Relaxed structures from a DFT study of interstitial F in amorphous Ga-Zn oxide (Ga:Zn = 1:1)

They can include metastable forms and reference structures, such as a clean host or a free molecule. Learned potentials proposed many of the starting structures, and made any amorphous part.

A periodic cell (FGa36O90Zn36, charge -1), relaxed in r2SCAN:
163
Lattice="12.7133 0 0 0 12.7133 0 0 0 12.7133" pbc="T T T"
Zn 3.661 9.007 0.016
Ga 6.92 9.316 0.237
Zn 2.608 12.232 0.154
O 2.976 1.52 0.274
O 9.646 3.59 0.373
Ga 4.492 6.069 0.391
O 5.237 9.878 0.59
O 8.052 10.724 0.565
O 12.497 9.143 0.691
Zn 4.958 1.788 0.806
O 2.999 5.065 0.845
O 0.41 6.549 0.818
Ga 1.433 2.376 0.882
O 7.014 2.498 1.017
O 5.806 12.623 0.961
Zn 12.37 12.338 1.104
Ga 7.7 12.476 1.096
O 7.516 7.94 1.301
O 10.737 11.351 1.394
Ga 6.411 4.156 1.454
O 0.126 1.342 1.601
O 2.992 8.213 1.675
Zn 9.334 8.239 1.7
Zn 9.548 4.87 1.793
Zn 1.162 8.015 1.817
Ga 4.98 11.172 1.9
O 3.153 11.397 1.879
O 4.817 3.365 2.115
O 5.137 6.389 2.145
O 10.363 6.614 2.054
Ga 11.74 9.855 2.297
O 1.813 3.122 2.538
O 7.606 4.908 2.646
Ga 3.157 4.325 2.712
Zn 6.966 6.797 2.731
O 0.217 11.171 2.669
O 8.245 0.007 2.801
Ga 3.81 7.345 3.048
O 10.02 9.484 3.067
Zn 9.823 11.69 3.177
O 12.578 8.317 3.291
O 6.064 10.74 3.297
Ga 1.89 11.289 3.291
O 9.944 3.917 3.441
Zn 0.794 1.614 3.482
Ga 11.497 6.792 3.488
O 2.752 5.94 3.59
O 5.017 0.697 3.706
Ga 5.189 2.493 3.766
O 12.53 5.306 3.757
Zn 6.731 12.459 3.992
O 1.89 0.19 4.128
Ga 8.285 3.754 4.248
O 4.553 8.402 4.324
O 2.023 9.735 4.318
O 3.896 3.591 4.433
Ga 11.502 3.94 4.382
Zn 6.346 9.208 4.375
O 6.82 2.665 4.494
O 7.594 7.625 4.453
O 12.192 2.304 4.705
Zn 9.472 8.577 4.734
Zn 3.584 0.283 4.946
Zn 1.403 5.551 4.894
O 10.532 12.165 4.881
O 10.791 7.227 5.145
Zn 0.452 8.84 5.153
Ga 3.523 9.593 5.317
Zn 10.739 1.227 5.429
O 9.108 2.408 5.564
O 8.273 4.887 5.72
O 3.907 11.291 5.81
Ga 7.5 6.509 5.977
O 7.034 12.4 5.975
Zn 7.397 1.619 6.13
Ga 3.211 3.316 6.096
O 1.569 4.043 6.078
O 0.919 7.046 6.138
O 11.262 4.493 6.22
O 9.454 9.766 6.207
Zn 11.103 10.947 6.232
O 6.269 9.609 6.311
O 3.574 1.517 6.5
O 12.671 9.931 6.636
Zn 11.625 6.38 6.664
O 5.692 6.589 6.717
Zn 8.08 10.976 6.746
Ga 9.691 3.671 6.82
Zn 5.494 11.447 6.819
O 3.49 8.555 6.907
Zn 0.078 3.149 6.995
F 0.652 1.221 7.226
Ga 5.355 8.364 7.29
O 10.928 2.172 7.361
O 4.454 3.832 7.381
O 8.309 7.055 7.502
Ga 2.164 7.37 7.456
Zn 2.356 0.693 7.782
O 6.816 2.051 7.927
Zn 9.091 8.713 7.881
Ga 4.907 5.457 7.99
O 10.728 11.848 8.019
Zn 4.941 2.044 8.06
Zn 0.954 10.287 8.214
O 8.916 4.021 8.437
O 3.125 6.051 8.392
Ga 10.735 0.88 8.619
O 11.652 6.276 8.642
O 8.123 10.294 8.582
O 5.201 11.168 8.699
O 1.026 3.651 8.832
Zn 7.895 5.7 8.842
O 1.234 8.273 8.779
O 2.084 11.733 8.78
O 10.65 8.927 9.024
O 5.649 8.556 9.066
O 3.795 1.035 9.223
Ga 8.045 2.557 9.183
Ga 12.152 7.915 9.3
Ga 10.855 10.701 9.445
O 9.038 1.005 9.46
Ga 2.359 4.699 9.541
O 6.009 5.518 9.487
Ga 6.606 10.142 9.589
Ga 3.76 11.85 9.562
O 11.972 0.997 9.921
O 12.642 10.65 10.003
Ga 0.132 2.635 10.107
Ga 10.735 5.367 10.051
O 9.098 6.222 10.206
O 11.263 3.61 10.343
O 3.703 3.734 10.353
Zn 0.714 12.505 10.418
Zn 5.741 7.283 10.506
Zn 2.022 7.673 10.679
O 6.926 11.638 10.732
Ga 8.561 12.45 10.739
O 1.557 1.591 10.757
O 7.551 3.156 10.826
Ga 3.366 1.948 10.924
O 1.736 5.82 10.885
O 9.945 11.278 10.911
Zn 5.663 3.846 10.958
O 12.585 8.153 11.065
Zn 8.867 7.751 11.212
O 7.148 8.703 11.18
O 3.82 11.873 11.371
O 5.155 1.853 11.53
O 2.272 9.342 11.495
Zn 5.582 12.63 11.634
Ga 0.531 9.907 11.742
O 11.238 5.827 11.788
O 4.319 7.309 11.792
Zn 11.347 3.923 12.337
O 0.795 11.709 12.304
O 8.495 0.688 12.359
Ga 8.292 2.556 12.424
O 0.583 3.639 12.492
O 10.057 8.457 12.527
O 5.888 4.961 12.593
Ga 1.392 5.308 12.643
Ga 11.718 7.416 12.584
Zn 9.888 10.451 12.647

A periodic cell (FGa36O90Zn36, charge -1), relaxed in HSE06:
163
Lattice="12.7133 0 0 0 12.7133 0 0 0 12.7133" pbc="T T T"
Zn 3.666 8.973 0.027
Ga 6.919 9.305 0.24
Zn 2.613 12.235 0.153
O 2.964 1.524 0.269
O 9.651 3.58 0.369
Ga 4.505 6.055 0.405
O 8.044 10.72 0.549
O 5.239 9.875 0.578
O 12.498 9.148 0.676
Zn 4.949 1.781 0.807
O 0.419 6.561 0.802
Ga 1.432 2.38 0.893
O 3.006 5.067 0.856
O 7.02 2.488 1.012
O 5.805 12.614 0.958
Zn 12.373 12.338 1.102
Ga 7.696 12.467 1.088
O 7.519 7.946 1.318
O 10.741 11.346 1.39
Ga 6.419 4.135 1.46
O 0.128 1.342 1.602
O 2.991 8.213 1.698
Zn 9.345 8.219 1.698
Zn 9.544 4.842 1.809
Zn 1.159 8.021 1.81
Ga 4.978 11.159 1.888
O 3.157 11.399 1.879
O 4.827 3.355 2.121
O 10.348 6.591 2.083
O 5.139 6.388 2.154
Ga 11.741 9.853 2.285
O 1.829 3.113 2.545
O 7.603 4.894 2.649
Ga 3.166 4.317 2.715
Zn 6.973 6.782 2.733
O 0.226 11.157 2.651
O 8.235 12.7 2.791
Ga 3.811 7.334 3.055
O 10.032 9.475 3.057
Zn 9.829 11.697 3.171
O 12.576 8.317 3.283
O 6.047 10.729 3.291
Ga 1.89 11.284 3.285
Zn 0.79 1.611 3.483
O 9.935 3.894 3.457
Ga 11.495 6.798 3.492
O 2.762 5.927 3.593
O 5.015 0.707 3.714
Ga 5.199 2.495 3.773
O 12.517 5.31 3.769
Zn 6.717 12.447 3.981
O 1.886 0.181 4.119
Ga 8.281 3.755 4.269
O 4.537 8.393 4.332
O 2.024 9.741 4.32
O 3.911 3.594 4.433
Ga 11.493 3.944 4.387
Zn 6.326 9.2 4.382
O 6.825 2.663 4.5
O 7.588 7.624 4.459
O 12.191 2.315 4.705
Zn 9.475 8.577 4.729
Zn 3.576 0.286 4.942
Zn 1.402 5.55 4.889
O 10.551 12.173 4.869
O 10.804 7.239 5.148
Zn 0.457 8.841 5.151
Ga 3.518 9.592 5.317
Zn 10.736 1.235 5.418
O 9.101 2.409 5.581
O 8.262 4.896 5.723
O 3.902 11.288 5.798
Ga 7.493 6.515 5.982
O 7.031 12.396 5.966
Zn 7.39 1.613 6.138
Ga 3.223 3.326 6.091
O 1.582 4.043 6.072
O 0.929 7.046 6.139
O 11.254 4.49 6.224
O 9.45 9.776 6.194
Zn 11.1 10.956 6.235
O 6.254 9.608 6.315
O 3.571 1.529 6.496
O 12.68 9.949 6.625
Zn 11.634 6.374 6.659
O 5.688 6.601 6.731
Zn 8.076 10.976 6.74
Ga 9.698 3.655 6.833
Zn 5.485 11.446 6.806
O 3.487 8.558 6.909
Zn 0.086 3.151 6.979
F 0.653 1.228 7.226
Ga 5.347 8.37 7.301
O 10.927 2.171 7.366
O 4.458 3.848 7.375
O 8.298 7.065 7.503
Ga 2.167 7.371 7.456
Zn 2.357 0.7 7.778
O 6.805 2.029 7.939
Zn 9.091 8.724 7.869
Ga 4.907 5.465 7.997
O 10.726 11.855 8.026
Zn 4.93 2.062 8.061
Zn 0.955 10.299 8.207
O 8.894 4.001 8.428
O 3.123 6.054 8.392
Ga 10.729 0.882 8.621
O 11.654 6.291 8.644
O 8.108 10.295 8.572
O 5.194 11.192 8.691
O 1.03 3.666 8.831
Zn 7.91 5.698 8.842
O 1.232 8.275 8.77
O 2.087 11.743 8.775
O 10.663 8.946 8.995
O 5.633 8.582 9.075
O 3.787 1.045 9.223
Ga 8.034 2.544 9.185
Ga 12.15 7.932 9.286
Ga 10.862 10.708 9.446
O 9.037 1.001 9.463
Ga 2.363 4.703 9.547
O 6.013 5.534 9.483
Ga 6.591 10.165 9.567
Ga 3.755 11.866 9.556
O 11.971 1.008 9.912
O 12.644 10.654 10.003
Ga 0.133 2.64 10.085
Ga 10.757 5.382 10.058
O 9.116 6.216 10.203
O 11.284 3.629 10.343
O 3.706 3.732 10.344
Zn 0.707 12.517 10.424
Zn 5.743 7.297 10.51
Zn 1.994 7.677 10.665
O 6.924 11.64 10.721
Ga 8.56 12.444 10.738
O 1.551 1.609 10.752
O 7.549 3.136 10.829
Ga 3.361 1.952 10.924
O 1.753 5.818 10.896
O 9.941 11.272 10.904
Zn 5.665 3.84 10.974
O 12.583 8.163 11.048
Zn 8.858 7.721 11.242
O 7.153 8.676 11.196
O 3.814 11.882 11.358
O 5.143 1.85 11.536
O 2.27 9.327 11.512
Zn 5.577 12.625 11.635
Ga 0.543 9.915 11.739
O 11.242 5.836 11.793
O 4.337 7.293 11.813
Zn 11.353 3.929 12.333
O 0.798 11.714 12.298
O 8.492 0.679 12.356
Ga 8.298 2.547 12.425
O 0.587 3.652 12.525
O 10.066 8.447 12.534
O 5.894 4.947 12.61
Ga 11.734 7.426 12.567
Zn 9.882 10.447 12.645
Ga 1.404 5.309 12.652
